Relaxed point defects in AgZn2InTe4 (I-4)

Each is one defect in a periodic cell, named by the atoms that it adds and removes. Nearby atoms may have rearranged, and its site needn't be the most stable one. Unless it was free, the lattice is the bulk crystal's, which may come from another functional.

One Te vacancy (Ag8In8Te31Zn16), relaxed in r2SCAN+rVV10:
63
Lattice="-12.5329 0 0 0 -12.5329 0 18.7993 18.7993 12.4705" pbc="T T T"
Ag -12.514 -6.277 0.001
Ag -6.26 -6.272 0.02
Zn -3.089 -3.127 0.002
Ag -12.42 -0.121 0.015
Zn -9.426 -2.994 0.113
Ag -6.265 0.001 0.058
Te -4.678 -7.972 1.507
Te 1.668 -7.934 1.486
Te -1.502 -4.559 1.543
Te -7.797 -4.546 1.523
Te -4.667 -1.688 1.544
Te -1.507 1.655 1.472
Te -7.867 1.603 1.608
Te 1.721 -1.472 1.76
Zn -0.283 3.537 2.761
Zn 0.118 -3.069 3.036
Zn -6.311 3.136 3.031
In -3.163 -6.211 3.1
In 3.182 -6.218 3.148
Zn -6.298 -3.061 3.138
In -3.162 0.07 3.135
In 2.84 0.627 3.759
Te 4.787 -1.471 4.624
Te -4.859 -4.67 4.712
Te 1.452 -4.665 4.701
Te -1.397 -1.537 4.651
Te -4.874 1.602 4.7
Te 4.756 4.598 4.712
Te -1.462 4.716 4.711
Ag 2.911 2.627 5.735
Ag 3.229 -3.115 6.137
Ag -3.088 -3.125 6.195
Zn 6.259 -0.079 6.233
Ag -3.169 3.125 6.189
Zn 0.095 6.233 6.246
Zn 6.237 6.216 6.214
Zn -0.249 -0.284 6.582
Te 1.687 4.603 7.574
Te 4.653 1.458 7.686
Te 4.682 7.699 7.739
Te 10.995 7.685 7.73
Te 10.916 1.499 7.808
Te 7.861 4.823 7.756
Te 1.663 11.041 7.785
Te 7.897 11.093 7.777
Zn 3.141 6.16 9.243
In 6.257 3.117 9.318
Zn 9.423 6.271 9.339
In 6.297 9.375 9.326
In 12.588 3.163 9.365
In 12.556 9.359 9.366
Zn 3.178 12.58 9.357
Zn 9.369 12.558 9.423
Te 4.603 4.721 10.925
Te 10.871 4.733 10.935
Te 14.241 7.724 10.892
Te 7.975 7.801 10.933
Te 4.605 10.976 10.914
Te 10.873 10.977 10.931
Te 14.242 14.082 10.959
Te 7.957 14.158 10.995
Zn 15.673 9.362 12.401
Zn 9.516 9.308 12.459
